Relaxed surfaces of Ni3GaSb (P-6m2)

Miller indices refer to the conventional cell with roughly a = 4.0 Å, c = 5.1 Å. A slab's termination, or an adsorbate's site, needn't be the most stable one. Unless it was free, the lattice is the bulk crystal's, which may come from another functional.

A (0001) slab (3 Ga, 9 Ni and 3 Sb atoms), relaxed in r2SCAN with the first 5 atoms held:
15
Lattice="3.9746 0 0 -1.9873 3.4421 0 0 0 28.1931" pbc="T T F"
Sb 1.987 1.147 12.203
Ni 0 0 13.479
Ni 1.987 1.147 14.735
Ga 0 2.295 14.735
Ni 0 0 15.99
Sb 1.987 1.147 7.16
Ni 0 0 8.419
Ga 0 2.295 9.502
Ni 1.987 1.147 9.692
Ni 0 0 10.925
Sb 1.987 1.147 17.266
Ni 0 0 18.527
Ni 1.987 1.147 19.75
Ga 0 2.295 20.269
Ni 0 0 20.845

A (0001) slab (6 Ga, 18 Ni and 6 Sb atoms), relaxed in r2SCAN:
30
Lattice="3.9746 0 0 0 6.8842 0 0 0 29.4694" pbc="T T F"
Sb 1.987 1.192 7.198
Ni 0 0.098 8.47
Ni 1.987 3.342 8.579
Ga 1.987 5.697 9.11
Ga 0 2.331 9.514
Ni 0 4.644 9.656
Ni 1.987 1.09 9.752
Ni 0 0.006 10.926
Ni 1.987 3.44 10.961
Sb 1.987 1.133 12.223
Sb 0 4.593 12.163
Ni 1.987 3.437 13.486
Ni 0 6.874 13.482
Ga 0 2.288 14.733
Ni 0 4.582 14.713
Ga 1.987 5.73 14.737
Ni 1.987 1.14 14.756
Ni 1.987 3.432 15.988
Ni 0 6.879 15.983
Sb 0 4.575 17.247
Sb 1.987 1.151 17.306
Ni 1.987 3.448 18.544
Ni 0 6.882 18.509
Ni 0 4.532 19.717
Ni 1.987 1.202 19.814
Ga 1.987 5.773 19.956
Ga 0 2.255 20.359
Ni 0 6.784 20.89
Ni 1.987 3.54 21
Sb 0 4.634 22.272

A (11-20) slab (6 Ga, 18 Ni and 6 Sb atoms), relaxed in r2SCAN:
30
Lattice="5.0631 0 0 0 6.8842 0 0 0 24.2164" pbc="T T F"
Sb 2.532 2.211 7.048
Ni 0 2.374 7.053
Ga 0 4.73 7.058
Ni 1.221 0.064 7.362
Ni 3.842 0.064 7.362
Ga 0 1.184 9.111
Ni 1.256 3.401 9.097
Ni 3.807 3.401 9.097
Sb 2.532 5.684 9.131
Ni 0 5.712 9.164
Ni 0 2.265 11.122
Sb 2.532 2.276 11.1
Ga 0 4.547 11.115
Ni 1.257 6.86 11.124
Ni 3.806 6.86 11.124
Ga 0 1.105 13.101
Ni 1.257 3.418 13.092
Ni 3.806 3.418 13.092
Ni 0 5.707 13.094
Sb 2.532 5.718 13.116
Sb 2.532 2.242 15.085
Ni 0 2.27 15.052
Ga 0 4.626 15.105
Ni 1.256 6.843 15.119
Ni 3.807 6.843 15.119
Ni 1.221 3.506 16.855
Ni 3.842 3.506 16.855
Ga 0 1.288 17.159
Sb 2.532 5.653 17.169
Ni 0 5.816 17.163

A (10-12) slab (6 Ga, 18 Ni and 6 Sb atoms), relaxed in r2SCAN with the first 10 atoms held:
30
Lattice="3.9746 0 0 0 8.5456 0 0 0 25.1567" pbc="T T F"
Ga 1.987 2.076 11.219
Ni 0 3.744 11.55
Ni 1.987 8.029 11.567
Ni 0 1.151 11.899
Sb 1.987 5.424 11.899
Ga 0 7.848 13.258
Ni 1.987 0.971 13.59
Ni 0 5.256 13.607
Sb 0 2.651 13.938
Ni 1.987 6.924 13.938
Ga 1.987 7.787 7.204
Ni 0 0.684 7.608
Ni 1.987 5.098 7.636
Sb 1.987 2.425 7.724
Ni 0 6.731 7.817
Ga 0 4.742 9.005
Ni 0 2.249 9.546
Ni 1.987 6.523 9.535
Ni 1.987 3.919 9.855
Sb 0 8.165 9.898
Ga 1.987 5.11 15.341
Ni 1.987 2.51 15.646
Ni 0 6.72 15.591
Ni 0 4.14 16.006
Sb 1.987 8.422 15.954
Ni 0 8.377 17.522
Ga 0 2.457 17.636
Ni 1.987 4.088 17.581
Ni 1.987 1.339 17.897
Sb 0 5.781 18.037

A (10-10) slab (5 Ga, 15 Ni and 5 Sb atoms), relaxed in r2SCAN with the first 12 atoms held:
25
Lattice="3.9746 0 0 0 5.0631 0 0 0 30.3431" pbc="T T F"
Ni 0 1.255 11.729
Ni 0 3.808 11.729
Ga 1.987 0 12.877
Ni 0 0 14.024
Sb 0 2.532 14.024
Ni 1.987 1.255 15.172
Ni 1.987 3.808 15.172
Ga 0 0 16.319
Ni 1.987 0 17.466
Sb 1.987 2.532 17.466
Ni 0 1.255 18.614
Ni 0 3.808 18.614
Ni 0 0 7.176
Sb 0 2.532 7.15
Ni 1.987 1.246 8.287
Ni 1.987 3.817 8.287
Ga 0 0 9.433
Ni 1.987 0 10.584
Sb 1.987 2.532 10.557
Ga 1.987 0 19.748
Ni 0 0 20.865
Sb 0 2.532 21.004
Ni 1.987 1.208 21.991
Ni 1.987 3.855 21.991
Ga 0 0 23.161

A (21-30) slab (8 Ga, 24 Ni and 8 Sb atoms), relaxed in r2SCAN with the first 17 atoms held:
40
Lattice="5.0631 0 0 0 10.5157 0 0 0 24.2542" pbc="T T F"
Ni 0 3.004 10.176
Sb 2.532 3.004 10.176
Ni 1.255 0.751 10.609
Ni 3.808 0.751 10.609
Ga 0 9.013 11.043
Ni 0 6.76 11.477
Sb 2.532 6.76 11.477
Ni 1.255 4.507 11.91
Ni 3.808 4.507 11.91
Ga 0 2.253 12.344
Ni 0 0 12.778
Sb 2.532 0 12.778
Ni 1.255 8.262 13.211
Ni 3.808 8.262 13.211
Ga 0 6.009 13.645
Ni 0 3.756 14.079
Sb 2.532 3.756 14.079
Ga 0 8.222 7.247
Sb 2.532 5.927 7.481
Ni 0 5.955 7.453
Ga 0 1.7 8.24
Ni 1.23 3.872 8.192
Ni 3.833 3.872 8.192
Ni 0 9.941 8.742
Sb 2.532 9.747 8.959
Ni 1.26 7.511 9.323
Ni 3.804 7.511 9.323
Ga 0 5.312 9.723
Ni 1.253 1.521 14.495
Ni 3.811 1.521 14.495
Ga 0 9.81 14.916
Ni 0 7.473 15.527
Sb 2.532 7.484 15.511
Ni 1.232 5.288 15.618
Ni 3.832 5.288 15.618
Ga 0 3.234 16.347
Sb 2.532 0.842 16.717
Ni 0 0.929 16.717
Ni 1.234 9.223 16.789
Ni 3.829 9.223 16.789

A (10-11) slab (5 Ga, 15 Ni and 5 Sb atoms), relaxed in r2SCAN with the first 10 atoms held:
25
Lattice="3.9746 0 0 1.9873 6.1224 0 0 0 27.3327" pbc="T T F"
Ni 1.987 0.962 11.41
Ni 1.987 5.401 11.653
Sb 1.987 3.055 12.833
Ni 3.975 1.355 13.064
Ga 3.975 5.794 13.308
Ni 1.987 5.149 14.256
Ni 3.975 3.466 14.5
Sb 3.975 1.12 15.68
Ni 3.975 5.542 15.911
Ga 1.987 3.859 16.154
Sb 3.974 0.668 7.157
Ga 1.987 3.762 7.641
Ni 3.974 5.212 7.561
Ni 3.974 2.858 8.413
Ni 1.987 1.233 8.819
Sb 3.975 4.949 10.034
Ni 1.987 3.259 10.228
Ga 3.975 1.571 10.366
Ni 3.975 3.193 17.107
Ni 1.987 1.569 17.308
Sb 3.975 5.315 18.501
Ni 1.987 3.644 18.682
Ga 3.975 2.297 19.286
Ni 1.988 1.28 19.82
Ni 1.988 6.038 19.79

A (10-13) slab (7 Ga, 21 Ni and 7 Sb atoms), relaxed in r2SCAN with the first 12 atoms held:
35
Lattice="3.9746 0 0 1.9873 11.5007 0 0 0 24.7518" pbc="T T F"
Ni 3.975 8.579 10.793
Ni 3.975 11.192 10.91
Sb 3.975 1.283 11.55
Ni 3.975 3.905 11.686
Ga 3.975 6.518 11.803
Ni 1.987 5.488 12.308
Ni 1.987 8.101 12.425
Sb 3.975 9.693 13.066
Ni 1.987 0.815 13.201
Ga 1.987 3.428 13.318
Ni 3.975 2.398 13.823
Ni 3.975 5.011 13.94
Ni 3.974 1.93 7.334
Ga 3.974 4.468 7.383
Ni 1.987 3.27 7.82
Ni 1.987 5.78 8.03
Ga 1.987 0.875 8.176
Sb 3.974 7.463 8.424
Ni 3.974 10.042 8.782
Ni 3.974 0.232 9.244
Ni 3.975 2.795 9.456
Sb 1.987 4.339 10.085
Ga 1.987 9.589 10.124
Ni 1.987 6.999 10.196
Sb 1.987 6.604 14.556
Ni 1.987 9.233 14.716
Ga 3.975 0.407 14.946
Ni 3.975 10.762 15.309
Ni 1.988 1.969 15.483
Sb 3.975 3.595 16.133
Ni 3.975 6.269 16.116
Ni 1.987 7.654 16.74
Ga 3.975 8.812 16.672
Ni 1.988 10.349 16.88
Sb 1.988 0.355 17.57

A (11-24) slab (10 Ga, 30 Ni and 10 Sb atoms), relaxed in r2SCAN:
50
Lattice="6.8842 0 0 0 9.4247 0 0 0 23.9063" pbc="T T F"
Sb 1.076 3.021 7.131
Ga 5.668 7.935 7.2
Ni 0.068 5.494 7.324
Ni 1.1 7.798 7.27
Ni 6.817 0.628 7.38
Ga 2.39 5.99 7.988
Sb 4.504 1.332 8.129
Ni 4.667 6.101 8.184
Ni 3.33 3.634 8.287
Ni 3.464 8.319 8.254
Ga 5.691 4.23 9.012
Ni 1.13 4.445 9.288
Ni 0.017 6.76 9.334
Sb 1.202 9.109 9.32
Ni 0.02 2.075 9.36
Ga 2.277 2.712 10.32
Ni 4.59 2.711 10.343
Ni 3.463 5.071 10.288
Ni 3.479 0.367 10.355
Sb 4.617 7.393 10.356
Ga 5.763 1.032 11.366
Ni 0.002 3.407 11.439
Sb 1.163 5.742 11.44
Ni 1.171 1.04 11.452
Ni 0.025 8.116 11.453
Ni 3.467 1.72 12.454
Sb 4.605 4.094 12.466
Ni 3.444 6.429 12.467
Ga 2.321 8.805 12.541
Ni 4.613 8.796 12.454
Ni 0.037 0.044 13.552
Sb 1.175 2.443 13.55
Ni 0.021 4.765 13.618
Ni 1.148 7.126 13.563
Ga 5.719 7.124 13.586
Ni 3.462 7.761 14.546
Sb 4.644 0.727 14.586
Ni 3.459 3.076 14.573
Ni 4.572 5.391 14.618
Ga 2.248 5.606 14.894
Ni 6.773 6.202 15.619
Ni 0.022 1.517 15.652
Ni 1.225 3.735 15.722
Sb 1.062 8.505 15.778
Ga 5.832 3.847 15.918
Ni 3.375 9.208 16.526
Ni 4.542 2.038 16.637
Ni 3.51 4.342 16.583
Ga 2.226 1.902 16.707
Sb 4.518 6.815 16.775

A (21-31) slab (9 Ga, 27 Ni and 9 Sb atoms), relaxed in r2SCAN with the first 15 atoms held:
45
Lattice="6.4368 0 0 0.3013 8.5403 0 0 0 25.0981" pbc="T T F"
Sb 0.764 0.549 10.92
Ni 1.289 6.475 11.023
Ga 1.528 3.873 11.13
Ni 2.756 1.98 11.55
Ni 3.297 7.918 11.658
Sb 4.747 3.41 12.18
Ni 4.97 0.796 12.283
Ga 5.511 6.734 12.39
Ni 0.301 4.841 12.81
Ni 0.541 2.238 12.918
Sb 2.293 6.271 13.44
Ni 2.516 3.657 13.543
Ga 2.756 1.055 13.65
Ni 4.284 7.702 14.07
Ni 4.524 5.1 14.178
Sb 2.008 0.466 7.176
Ga 2.879 4.039 7.41
Ni 2.474 6.503 7.524
Ni 3.966 1.989 7.715
Ni 4.466 7.989 8.085
Sb 5.945 3.297 8.416
Ga 0.259 6.844 8.391
Ni 6.211 0.757 8.531
Ni 1.362 4.839 8.965
Ni 1.782 2.207 9.156
Sb 3.515 6.213 9.727
Ni 3.698 3.628 9.817
Ga 4.001 1.053 9.861
Ni 5.544 7.645 10.286
Ni 5.732 5.037 10.418
Sb 5.961 0.591 14.72
Ni 6.48 6.523 14.816
Ga 0.267 3.977 14.909
Ni 1.52 2.044 15.3
Ni 2.048 7.98 15.375
Ni 3.685 0.848 15.996
Sb 3.562 3.431 16.024
Ga 4.394 6.933 16.26
Ni 5.787 2.364 16.507
Ni 5.512 4.895 16.729
Ni 1.276 3.78 17.089
Sb 0.986 6.335 17.264
Ga 1.443 1.379 17.539
Ni 3.223 5.372 17.542
Ni 2.806 7.879 17.713
